Relaxed crystal structures

Sr2ScMoO6 (P21/c), relaxed in r2SCAN:
{"group": "P2_1/c", "cell": {"a": 5.678, "b": 5.656, "c": 9.822, "beta": 125.41}, "sites": [["Sr", "4e", 0.2477, 0.0165, 0.7503], ["Sc", "2a", 0, 0, 0], ["Mo", "2d", 0.5, 0, 0.5], ["O", "4e", 0.2092, 0.2193, 0.4737], ["O", "4e", 0.2535, 0.7341, 0.4726], ["O", "4e", 0.3096, 0.0054, 0.2578]]}
